Relaxed point defects in Ga7AlP8 (F-43m)

Each is one defect in a periodic cell, named by the atoms that it adds and removes. Nearby atoms may have rearranged, and its site needn't be the most stable one. Unless it was free, the lattice is the bulk crystal's, which may come from another functional.

Mn in place of one Ga atom (Al4Ga27MnP32, charge -4, atomic moments summing to 3.2 μB), relaxed in r2SCAN:
64
Lattice="0 10.912 0 -10.912 0 0 0 0 10.912" pbc="T T T"
Ga -0.049 0.004 0.034
Ga -8.19 2.74 0.006
Ga -2.715 2.688 0.021
Ga -5.454 5.432 0.021
Al -10.892 5.452 0.004
Ga -8.199 8.187 0.014
P -9.507 4.134 1.322
P -4.093 9.546 1.335
P -6.811 1.359 1.353
P -1.353 1.385 1.386
P -4.075 4.082 1.372
P -6.807 6.831 1.365
P -1.361 6.811 1.359
P -9.548 9.557 1.373
Ga -2.716 0.019 2.694
Ga -5.455 2.713 2.741
Mn -10.88 2.76 2.695
Ga -8.189 5.449 2.716
Ga -5.446 8.197 2.711
Ga -0.002 8.17 2.739
Ga -8.195 0.011 2.759
Ga -2.715 5.434 2.765
P -9.549 1.368 4.085
P -4.072 1.361 4.094
P -6.811 4.1 4.096
P -1.354 4.071 4.07
P -9.553 6.802 4.096
P -4.095 6.841 4.083
P -6.802 9.545 4.081
P -1.354 9.571 4.083
Al -10.883 0.021 5.431
Ga -8.194 2.692 5.443
Ga -2.717 2.761 5.435
Al -5.46 5.466 5.449
Ga -8.192 8.172 5.439
Ga -0.048 5.42 5.451
Ga -2.722 8.198 5.451
Ga -5.452 10.91 5.457
P -6.802 1.374 6.824
P -1.354 1.37 6.793
P -9.548 4.079 6.808
P -4.094 4.119 6.819
P -6.824 6.819 6.813
P -1.356 6.839 6.819
P -4.093 9.545 6.821
P -9.535 9.556 6.809
Ga -8.192 0.014 8.195
Ga -2.723 0.004 8.166
Ga -5.445 2.743 8.17
Ga -0.002 2.715 8.196
Ga -8.199 5.44 8.177
Ga -2.72 5.46 8.196
Ga -10.903 8.199 8.167
Ga -5.464 8.167 8.2
P -4.095 1.369 9.526
P -6.808 4.089 9.534
P -9.554 6.833 9.533
P -1.356 9.549 9.526
P -6.824 9.553 9.549
P -9.553 1.359 9.565
P -1.358 4.096 9.558
P -4.09 6.808 9.557
Al -5.459 0.003 10.9
Ga -2.721 8.172 10.903

Mn in place of one Ga atom (Al4Ga27MnP32, charge -3, atomic moments summing to 3.6 μB), relaxed in r2SCAN:
64
Lattice="0 10.912 0 -10.912 0 0 0 0 10.912" pbc="T T T"
Ga -2.729 2.708 0.027
Al -0.009 5.454 0.005
Ga -8.204 8.183 0.027
Al -5.457 10.904 0.005
P -6.826 1.356 1.355
P -1.361 1.372 1.358
P -9.556 4.086 1.354
P -4.102 4.108 1.357
P -6.804 6.81 1.357
P -1.36 6.835 1.357
P -9.54 9.55 1.358
P -4.077 9.553 1.357
Ga -2.717 0.042 2.712
Ga -5.458 2.714 2.719
Ga -0.029 2.708 2.723
Ga -8.198 5.454 2.719
Ga -2.729 5.47 2.724
Ga -10.87 8.195 2.713
Ga -5.443 8.183 2.724
Ga -8.204 10.882 2.723
P -9.557 1.355 4.088
P -4.099 1.368 4.096
P -6.824 4.089 4.08
P -1.361 4.108 4.097
P -9.543 6.813 4.097
P -4.102 6.811 4.098
P -6.804 9.551 4.097
P -1.36 9.552 4.071
Ga -8.199 2.713 5.445
Ga -2.728 8.184 5.438
Ga -5.455 0.007 5.452
Ga -2.724 2.716 5.455
Al -5.469 5.443 5.459
Ga -10.904 5.458 5.452
Ga -8.196 8.189 5.455
Al -0.009 10.904 5.453
P -6.819 1.36 6.815
P -1.361 1.354 6.821
P -9.552 4.094 6.815
P -4.087 4.093 6.816
P -6.819 6.825 6.815
P -1.362 6.812 6.801
P -4.1 9.55 6.801
P -9.559 9.552 6.821
Ga -8.203 0.02 8.198
Ga -10.892 2.709 8.198
Ga -5.45 2.716 8.193
Ga -8.196 5.463 8.193
Ga -2.723 5.452 8.193
Ga -5.461 8.19 8.192
Ga -0.028 8.183 8.204
Ga -2.729 10.883 8.204
P -9.539 1.374 9.532
P -6.818 4.095 9.548
P -4.099 6.814 9.536
P -1.363 9.548 9.538
P -4.095 1.357 9.554
P -1.359 4.085 9.554
P -9.555 6.816 9.554
P -6.826 9.554 9.554
Mn 0 0 10.906
Ga -8.203 2.708 10.885
Ga -5.454 5.459 10.898
Ga -2.718 8.194 10.87

Mn in place of one Ga atom (Al4Ga27MnP32, charge -1, atomic moments summing to 4.3 μB), relaxed in r2SCAN:
64
Lattice="0 10.912 0 -10.912 0 0 0 0 10.912" pbc="T T T"
Ga -8.186 2.749 0.003
Al -10.898 5.444 0.01
Ga -5.452 5.454 0
Al -5.462 10.906 0.001
P -1.378 1.348 1.33
P -6.819 1.364 1.36
P -9.533 4.104 1.35
P -4.082 4.094 1.36
P -6.814 6.824 1.361
P -1.364 6.82 1.363
P -4.097 9.539 1.357
P -9.544 9.556 1.36
Ga -8.179 0.005 2.746
Ga -2.72 0.008 2.696
Ga -5.452 2.732 2.721
Mn -0.004 2.717 2.737
Ga -8.186 5.451 2.705
Ga -2.728 5.465 2.747
Ga -10.905 8.187 2.722
Ga -5.45 8.181 2.722
P -9.521 1.338 4.116
P -4.081 1.37 4.085
P -6.819 4.093 4.09
P -1.377 4.124 4.106
P -9.545 6.819 4.091
P -4.103 6.827 4.101
P -6.803 9.543 4.09
P -1.356 9.56 4.082
Ga -5.443 0.009 5.446
Ga -8.179 2.708 5.449
Ga -2.72 2.759 5.447
Ga -8.179 8.186 5.449
Ga -2.719 8.196 5.442
Al -5.462 5.454 5.459
Ga -0.016 5.463 5.454
Al -10.886 10.91 5.456
P -6.803 1.364 6.824
P -1.356 1.372 6.806
P -9.544 4.093 6.81
P -4.098 4.097 6.827
P -6.821 6.823 6.823
P -1.366 6.835 6.824
P -9.541 9.537 6.829
P -4.084 9.553 6.814
Ga -8.179 0.005 8.179
Ga -2.719 0.013 8.171
Ga -10.905 2.731 8.179
Ga -5.45 2.732 8.185
Ga -8.187 5.456 8.184
Ga -2.721 5.458 8.181
Ga -10.903 8.18 8.186
Ga -5.449 8.189 8.177
P -9.544 1.364 9.547
P -4.103 1.353 9.54
P -6.814 4.093 9.542
P -1.363 4.092 9.546
P -4.091 6.819 9.546
P -6.822 9.543 9.543
P -1.366 9.543 9.531
P -9.552 6.816 9.55
Ga -0.016 0.001 10.903
Ga -2.727 2.708 10.901
Ga -8.187 8.182 10.91
Ga -2.722 8.184 10.907

Mn in place of one Ga atom (Al4Ga27MnP32, charge +1, atomic moments summing to 3 μB), relaxed in r2SCAN:
64
Lattice="0 10.912 0 -10.912 0 0 0 0 10.912" pbc="T T T"
Al -5.458 0.001 0.008
Al -10.885 5.452 0.002
Ga -2.716 8.186 0.002
P -6.821 1.381 1.356
P -1.372 1.356 1.391
P -9.553 4.081 1.372
P -4.088 4.091 1.363
P -6.811 6.83 1.351
P -1.347 6.817 1.357
P -9.547 9.549 1.365
P -4.09 9.544 1.361
Ga -8.184 0.021 2.701
Ga -5.45 2.726 2.727
Mn 0.001 2.718 2.734
Ga -8.175 5.463 2.698
Ga -2.713 5.461 2.702
Ga -5.45 8.184 2.712
Ga -0.002 8.188 2.728
Ga -2.74 10.898 2.739
P -9.58 1.349 4.109
P -4.096 1.36 4.094
P -6.821 4.098 4.072
P -1.37 4.059 4.1
P -9.541 6.817 4.074
P -4.091 6.809 4.094
P -1.369 9.542 4.091
P -6.827 9.552 4.088
Ga -8.181 2.754 5.436
Ga -10.882 5.456 5.441
Ga -8.186 8.185 5.448
Ga -2.725 8.179 5.448
Ga -5.461 0.003 5.451
Ga -2.742 2.714 5.47
Al -5.458 5.446 5.453
Al -0.022 10.893 5.475
P -6.826 1.364 6.815
P -1.369 1.363 6.826
P -9.546 4.089 6.818
P -4.09 4.094 6.823
P -6.816 6.824 6.811
P -1.361 6.815 6.813
P -9.542 9.546 6.82
P -4.09 9.549 6.815
Ga -8.185 0.006 8.182
Ga -2.727 0.004 8.186
Ga -5.451 2.743 8.183
Ga -0.002 2.726 8.179
Ga -8.177 5.468 8.177
Ga -2.716 5.453 8.181
Ga -10.889 8.184 8.182
Ga -5.45 8.189 8.178
P -9.54 1.38 9.549
P -6.811 4.103 9.538
P -1.348 4.097 9.547
P -9.544 6.821 9.545
P -4.081 6.823 9.544
P -6.816 9.555 9.542
P -4.092 1.359 9.554
P -1.362 9.552 9.551
Ga -10.883 0.014 10.908
Ga -8.175 2.756 10.903
Ga -2.716 2.752 10.901
Ga -5.447 5.464 10.903
Ga -8.178 8.189 10.899

Mn in place of one Ga atom (Al4Ga27MnP32, charge +2, atomic moments summing to 2.6 μB), relaxed in HSE06:
64
Lattice="0 10.912 0 -10.912 0 0 0 0 10.912" pbc="T T T"
Ga -8.169 2.743 0.041
Al -0.004 5.452 0
Ga -2.743 8.17 0.007
Al -5.46 10.908 0
Mn -0.035 10.877 0.023
P -1.356 6.825 1.349
P -4.088 9.557 1.35
P -6.81 1.364 1.365
P -1.377 1.411 1.374
P -9.548 4.102 1.365
P -4.093 4.098 1.378
P -6.815 6.819 1.379
P -9.501 9.535 1.374
Ga -8.158 0.036 2.746
Ga -5.456 2.734 2.732
Ga -10.876 2.754 2.746
Ga -8.179 5.456 2.732
Ga -2.724 5.475 2.722
Ga -5.437 8.188 2.722
Ga -0.014 8.172 2.736
Ga -2.74 10.899 2.736
P -9.556 1.356 4.099
P -4.095 1.369 4.092
P -6.825 4.087 4.097
P -1.382 4.096 4.09
P -9.543 6.819 4.091
P -4.102 6.81 4.095
P -6.816 9.529 4.089
P -1.355 9.557 4.083
Ga -2.726 8.186 5.431
Ga -5.459 0.006 5.455
Ga -8.187 2.725 5.457
Ga -2.734 2.733 5.455
Al -5.462 5.45 5.458
Ga -10.906 5.454 5.454
Ga -8.179 8.178 5.456
Al -0.005 10.908 5.457
P -6.83 1.363 6.823
P -1.369 1.362 6.811
P -9.55 4.083 6.824
P -4.103 4.085 6.821
P -6.826 6.809 6.821
P -1.383 6.818 6.808
P -9.55 9.544 6.81
P -4.094 9.529 6.808
Ga -2.75 0.031 8.156
Ga -5.463 2.724 8.184
Ga -0.043 2.74 8.171
Ga -8.188 5.45 8.184
Ga -2.735 5.455 8.172
Ga -10.881 8.162 8.156
Ga -5.458 8.177 8.173
Ga -8.172 10.869 8.17
P -6.827 4.085 9.546
P -1.369 4.101 9.544
P -4.098 6.815 9.536
P -6.811 9.543 9.545
P -1.385 9.527 9.498
P -9.556 1.356 9.561
P -4.103 1.357 9.551
P -9.556 6.809 9.551
Ga -2.749 2.753 10.873
Ga -5.458 5.455 10.902
Ga -8.159 8.163 10.872

Mn in place of one Ga atom (Al4Ga27MnP32, atomic moments summing to 3.8 μB), loosely relaxed in HSE06:
64
Lattice="0 10.912 0 -10.912 0 0 0 0 10.912" pbc="T T T"
Mn -0.021 0.001 0.022
Ga -2.742 2.752 0.008
Al -0.007 5.444 0.001
Ga -2.742 8.165 0.007
Al -5.462 10.901 0.001
P -6.825 1.367 1.349
P -1.406 1.398 1.383
P -9.546 4.087 1.358
P -4.107 4.105 1.369
P -6.811 6.81 1.365
P -1.368 6.806 1.366
P -9.542 9.476 1.351
P -4.091 9.552 1.366
Ga -8.205 0.016 2.701
Ga -2.736 0.023 2.729
Ga -5.461 2.727 2.724
Ga -0.012 2.743 2.728
Ga -8.185 5.454 2.722
Ga -2.738 5.461 2.735
Ga -5.453 8.188 2.723
Ga -0.004 8.167 2.734
P -9.564 1.358 4.087
P -4.105 1.365 4.101
P -6.823 4.089 4.088
P -1.372 4.101 4.1
P -9.547 6.811 4.094
P -4.102 6.822 4.101
P -6.833 9.548 4.078
P -1.367 9.553 4.081
Ga -8.187 2.724 5.448
Ga -2.722 8.191 5.449
Ga -5.458 0.008 5.455
Ga -2.729 2.726 5.457
Ga -10.908 5.458 5.455
Al -5.462 5.451 5.457
Ga -8.187 8.186 5.451
Al -0.006 10.901 5.456
P -6.814 1.362 6.808
P -1.353 1.367 6.82
P -9.546 4.096 6.806
P -4.093 4.09 6.818
P -6.818 6.822 6.814
P -1.367 6.817 6.813
P -4.08 9.549 6.828
P -9.54 9.553 6.816
Ga -8.183 0.023 8.181
Ga -2.708 0.024 8.203
Ga -10.889 2.734 8.184
Ga -5.454 2.726 8.181
Ga -8.178 5.45 8.174
Ga -2.726 5.455 8.181
Ga -10.888 8.168 8.171
Ga -5.454 8.187 8.182
P -9.538 1.368 9.532
P -6.81 4.097 9.54
P -1.365 4.089 9.541
P -9.546 6.797 9.546
P -4.098 6.813 9.541
P -6.82 9.55 9.536
P -1.365 9.483 9.542
P -4.097 1.362 9.56
Ga -8.186 2.734 10.884
Ga -5.458 5.457 10.905
Ga -8.165 8.161 10.894

Mn in place of one Ga atom (Al4Ga27MnP32, charge -1, atomic moments summing to 4.4 μB), relaxed in HSE06:
64
Lattice="0 10.912 0 -10.912 0 0 0 0 10.912" pbc="T T T"
Ga -2.741 2.724 0.009
Ga -8.189 8.171 0.01
Mn -0.018 10.895 0.005
P -1.368 6.821 1.349
P -4.092 9.544 1.349
P -6.832 1.357 1.353
P -1.405 1.401 1.391
P -9.555 4.079 1.352
P -4.109 4.096 1.358
P -6.815 6.802 1.357
P -9.513 9.508 1.39
Ga -2.735 0.018 2.718
Ga -5.465 2.718 2.716
Ga -0.024 2.727 2.725
Ga -8.195 5.448 2.715
Ga -2.732 5.46 2.714
Ga -10.893 8.176 2.719
Ga -5.453 8.18 2.713
Ga -8.186 10.887 2.725
P -9.562 1.35 4.085
P -4.109 1.359 4.093
P -6.832 4.083 4.082
P -1.377 4.098 4.091
P -9.553 6.803 4.095
P -4.106 6.807 4.089
P -6.813 9.536 4.092
P -1.367 9.544 4.075
Ga -8.197 2.716 5.446
Ga -2.733 2.72 5.449
Ga -0.006 5.449 5.445
Ga -8.192 8.181 5.449
Ga -2.73 8.181 5.437
Ga -5.463 10.907 5.446
Al -5.47 5.441 5.452
Al -0.012 10.9 5.453
P -6.819 1.355 6.802
P -1.373 1.356 6.816
P -9.557 4.094 6.801
P -4.099 4.084 6.814
P -6.828 6.812 6.812
P -1.373 6.803 6.797
P -9.556 9.54 6.817
P -4.109 9.538 6.797
Ga -8.193 0.017 8.175
Ga -10.895 2.719 8.175
Ga -5.462 2.716 8.179
Ga -2.731 5.449 8.178
Ga -8.196 5.45 8.179
Ga -5.463 8.181 8.176
Ga -0.027 8.172 8.172
Ga -2.74 10.885 8.172
P -4.101 1.35 9.544
P -9.533 1.38 9.515
P -6.819 4.094 9.538
P -1.371 4.078 9.537
P -9.562 6.811 9.544
P -4.111 6.802 9.537
P -6.835 9.539 9.537
P -1.403 9.509 9.5
Ga -8.192 2.719 10.876
Ga -5.462 5.448 10.901
Al -0.013 5.443 10.905
Ga -2.735 8.178 10.875
Al -5.471 10.899 10.904

Mn in place of one Ga atom (Al4Ga27MnP32, charge -2, atomic moments summing to 4.2 μB), relaxed in HSE06:
64
Lattice="0 10.912 0 -10.912 0 0 0 0 10.912" pbc="T T T"
Mn -10.91 0 0.015
Ga -2.737 2.73 0.004
Ga -8.181 8.175 0.004
P -6.825 1.362 1.357
P -1.401 1.404 1.383
P -9.55 4.087 1.357
P -4.101 4.104 1.362
P -6.808 6.81 1.362
P -1.363 6.827 1.355
P -9.507 9.509 1.384
P -4.087 9.548 1.356
Ga -2.734 0.029 2.728
Ga -5.462 2.723 2.727
Ga -0.024 2.726 2.737
Ga -8.189 5.45 2.727
Ga -2.728 5.464 2.728
Ga -10.884 8.178 2.73
Ga -5.451 8.183 2.728
Ga -8.185 10.889 2.736
P -9.552 1.358 4.097
P -4.102 1.372 4.105
P -6.824 4.089 4.089
P -1.369 4.105 4.102
P -9.539 6.808 4.106
P -4.098 6.814 4.099
P -6.809 9.545 4.103
P -1.362 9.552 4.078
Ga -5.459 0.002 5.448
Ga -8.19 2.722 5.446
Al -5.468 5.446 5.448
Ga 0.001 5.454 5.449
Ga -2.727 8.185 5.433
Ga -2.727 2.724 5.453
Ga -8.189 8.185 5.453
Al -0.01 10.903 5.451
P -6.814 1.364 6.809
P -1.366 1.358 6.818
P -9.549 4.098 6.81
P -4.094 4.094 6.812
P -6.819 6.819 6.812
P -1.372 6.81 6.8
P -9.553 9.547 6.819
P -4.101 9.541 6.8
Ga -8.191 0.019 8.187
Ga -10.895 2.72 8.188
Ga -5.456 2.723 8.188
Ga -8.189 5.459 8.188
Ga -2.728 5.453 8.187
Ga -5.46 8.183 8.187
Ga -0.028 8.174 8.191
Ga -2.737 10.886 8.191
P -9.52 1.391 9.527
P -6.81 4.103 9.543
P -1.362 4.09 9.545
P -4.096 6.815 9.544
P -1.38 9.533 9.52
P -6.822 9.55 9.544
P -4.098 1.36 9.554
P -9.552 6.814 9.556
Ga -8.182 2.729 10.88
Al -0.009 5.449 10.908
Ga -5.456 5.457 10.899
Ga -2.724 8.189 10.874
Al -5.465 10.905 10.908

Mn in place of one Ga atom (Al4Ga27MnP32, charge +4, atomic moments summing to 3.9 μB), loosely relaxed in HSE06:
64
Lattice="0 10.912 0 -10.912 0 0 0 0 10.912" pbc="T T T"
Ga -8.175 2.737 0.05
Ga -2.733 8.179 -0.001
Mn -0.035 10.877 0.016
P -6.81 1.365 1.377
P -1.373 1.41 1.364
P -9.548 4.103 1.377
P -4.096 4.095 1.373
P -6.818 6.817 1.373
P -1.363 6.824 1.357
P -9.502 9.54 1.365
P -4.088 9.548 1.356
Ga -8.16 0.037 2.74
Ga -5.448 2.738 2.729
Ga -10.875 2.752 2.74
Ga -8.174 5.464 2.729
Ga -2.716 5.475 2.72
Ga -5.437 8.196 2.719
Ga -0.007 8.183 2.726
Ga -2.73 10.906 2.726
P -9.553 1.36 4.101
P -4.096 1.361 4.095
P -6.827 4.084 4.096
P -1.374 4.088 4.093
P -9.551 6.816 4.094
P -4.103 6.81 4.089
P -6.826 9.536 4.093
P -1.365 9.548 4.083
Ga -2.725 8.188 5.428
Ga -5.455 0.005 5.451
Al -0.001 0 5.452
Ga -8.182 2.73 5.452
Ga -2.726 2.733 5.451
Ga -10.906 5.459 5.452
Al -5.46 5.452 5.456
Ga -8.181 8.185 5.452
P -6.841 1.357 6.838
P -1.373 1.359 6.812
P -9.555 4.07 6.837
P -4.103 4.079 6.821
P -6.833 6.809 6.821
P -1.382 6.816 6.816
P -9.553 9.54 6.813
P -4.097 9.531 6.815
Ga -2.746 0.032 8.155
Ga -5.455 2.728 8.182
Ga -0.047 2.738 8.178
Ga -8.186 5.458 8.181
Ga -2.735 5.459 8.169
Ga -10.879 8.165 8.155
Ga -5.453 8.177 8.168
Ga -8.174 10.866 8.178
P -1.38 4.106 9.545
P -4.1 6.813 9.545
P -6.805 9.533 9.545
P -1.383 9.528 9.494
P -9.563 1.349 9.57
P -4.104 1.357 9.55
P -6.846 4.068 9.551
P -9.555 6.808 9.552
Al -5.458 0.002 10.91
Ga -2.746 2.756 10.871
Ga -5.456 5.456 10.897
Al 0 5.454 10.91
Ga -8.155 8.167 10.871

Mn in place of one Ga atom (Al4Ga27MnP32, charge -3, atomic moments summing to 3.9 μB), relaxed in HSE06:
64
Lattice="0 10.912 0 -10.912 0 0 0 0 10.912" pbc="T T T"
Ga -2.737 2.722 0.017
Al -0.005 5.454 0.001
Ga -8.19 8.175 0.016
Al -5.458 10.908 0.001
P -6.82 1.361 1.355
P -1.391 1.4 1.388
P -9.551 4.093 1.355
P -4.106 4.107 1.359
P -6.806 6.807 1.359
P -1.36 6.829 1.356
P -9.512 9.52 1.388
P -4.083 9.552 1.356
Ga -2.734 0.031 2.73
Ga -5.456 2.715 2.73
Ga -0.021 2.724 2.733
Ga -8.197 5.456 2.73
Ga -2.731 5.463 2.727
Ga -10.881 8.177 2.731
Ga -5.449 8.181 2.727
Ga -8.189 10.891 2.733
P -9.552 1.36 4.087
P -4.105 1.363 4.103
P -6.816 4.096 4.085
P -1.364 4.108 4.101
P -9.548 6.808 4.103
P -4.096 6.816 4.091
P -6.805 9.548 4.101
P -1.36 9.553 4.079
Ga -8.193 2.719 5.447
Ga -2.731 8.181 5.444
Ga -5.461 0.007 5.458
Ga -2.733 2.716 5.454
Ga -10.905 5.452 5.458
Al -5.46 5.451 5.453
Ga -8.196 8.179 5.454
Al -0.004 10.908 5.451
P -6.815 1.365 6.811
P -1.359 1.359 6.815
P -9.547 4.098 6.811
P -4.092 4.098 6.81
P -6.814 6.82 6.81
P -1.365 6.808 6.802
P -4.104 9.547 6.802
P -9.553 9.554 6.814
Ga -8.194 0.021 8.189
Ga -10.891 2.718 8.189
Ga -5.451 2.72 8.189
Ga -8.192 5.461 8.189
Ga -2.733 5.453 8.192
Ga -5.459 8.179 8.192
Ga -0.02 8.174 8.186
Ga -2.738 10.892 8.186
P -9.518 1.395 9.513
P -4.093 1.36 9.549
P -6.813 4.099 9.543
P -1.359 4.092 9.548
P -9.553 6.818 9.549
P -4.104 6.808 9.541
P -1.393 9.519 9.507
P -6.82 9.554 9.549
Ga -8.193 2.719 10.886
Ga -5.459 5.453 10.9
Ga -2.735 8.177 10.877
Mn -0.003 10.908 10.909

Mn in place of one Ga atom (Al4Ga27MnP32, charge +1, atomic moments summing to 3.2 μB), relaxed in HSE06:
64
Lattice="0 10.912 0 -10.912 0 0 0 0 10.912" pbc="T T T"
Al -0.01 5.449 0.006
Ga -2.748 8.164 0.014
Al -5.464 10.901 0.006
P -6.819 1.37 1.354
P -1.403 1.362 1.403
P -9.542 4.094 1.354
P -4.088 4.087 1.36
P -6.825 6.824 1.36
P -1.371 6.809 1.367
P -9.55 9.51 1.402
P -4.103 9.54 1.367
Ga -8.183 0.035 2.724
Ga -10.877 2.729 2.724
Ga -5.453 2.728 2.722
Ga -8.184 5.46 2.722
Ga -2.732 5.453 2.729
Ga -5.459 8.18 2.729
Ga -0.02 8.163 2.745
Ga -2.749 10.892 2.745
P -9.553 1.358 4.109
P -4.099 1.361 4.095
P -6.819 4.093 4.081
P -1.364 4.087 4.084
P -9.552 6.812 4.095
P -4.102 6.81 4.096
P -6.825 9.549 4.085
P -1.372 9.54 4.1
Ga -2.726 2.728 5.449
Ga -8.184 8.186 5.448
Ga -5.46 0.014 5.456
Ga -8.176 2.736 5.453
Ga -10.898 5.451 5.457
Al -5.462 5.451 5.458
Ga -2.734 8.179 5.455
Al -0.011 10.901 5.46
P -6.817 1.367 6.813
P -1.359 1.37 6.814
P -9.545 4.095 6.813
P -4.086 4.093 6.815
P -6.82 6.826 6.815
P -1.365 6.823 6.819
P -4.089 9.548 6.82
P -9.541 9.553 6.814
Ga -8.18 0.017 8.175
Ga -2.727 0.033 8.179
Ga -10.895 2.733 8.176
Ga -5.457 2.736 8.172
Ga -8.177 5.455 8.173
Ga -2.727 5.46 8.18
Ga -10.88 8.186 8.179
Ga -5.452 8.185 8.181
P -9.535 1.378 9.529
P -4.111 1.358 9.549
P -6.818 4.094 9.54
P -1.359 4.094 9.537
P -9.554 6.802 9.549
P -4.101 6.811 9.549
P -1.404 9.508 9.545
P -6.819 9.553 9.537
Mn -0.002 -0.001 10.909
Ga -8.18 2.733 10.891
Ga -2.726 2.727 10.875
Ga -5.462 5.45 10.896
Ga -8.185 8.186 10.875
